Relaxed crystal structures

CuMg2InS4 (I-42m), relaxed in HSEsol:
{"group": "I-42m", "cell": {"a": 5.573, "c": 11.103}, "sites": [["Cu", "2a", 0, 0, 0], ["Mg", "4d", 0, 0.5, 0.25], ["In", "2b", 0, 0, 0.5], ["S", "8i", 0.2402, 0.2402, 0.1221]]}

Cu3TaTe3S (R3m), relaxed in HSEsol:
{"group": "R3m", "cell": {"a": 8.109, "c": 10.372}, "sites": [["Cu", "9b", 0.1615, 0.8385, 0], ["Ta", "3a", 0, 0, 0.1697], ["Te", "9b", 0.1765, 0.8235, 0.2512], ["S", "3a", 0, 0, 0.9495]]}

Cu2AlBS4 (I-4), relaxed in HSEsol:
{"group": "I-4", "cell": {"a": 5.107, "c": 9.767}, "sites": [["Cu", "2a", 0, 0, 0], ["Cu", "2c", 0, 0.5, 0.25], ["Al", "2b", 0, 0, 0.5], ["B", "2d", 0, 0.5, 0.75], ["S", "8g", 0.2174, 0.2803, 0.6364]]}

CuIn3Sb2Te2 (P-4m2), relaxed in HSEsol:
{"group": "P-4m2", "cell": {"a": 4.493, "c": 12.561}, "sites": [["Cu", "1a", 0, 0, 0], ["In", "1d", 0, 0, 0.5], ["In", "2f", 0.5, 0.5, 0.2382], ["Sb", "2g", 0, 0.5, 0.3688], ["Te", "2g", 0, 0.5, 0.8962]]}

CuMg2InS4 (Pmn21), relaxed in HSEsol:
{"group": "Pmn2_1", "cell": {"a": 7.893, "b": 6.815, "c": 6.419}, "sites": [["Mg", "4b", 0.2499, 0.3308, 0], ["Cu", "2a", 0, 0.8326, 0.0017], ["In", "2a", 0, 0.1649, 0.5003], ["S", "2a", 0, 0.8307, 0.362], ["S", "2a", 0, 0.155, 0.883], ["S", "4b", 0.2594, 0.3295, 0.3806]]}
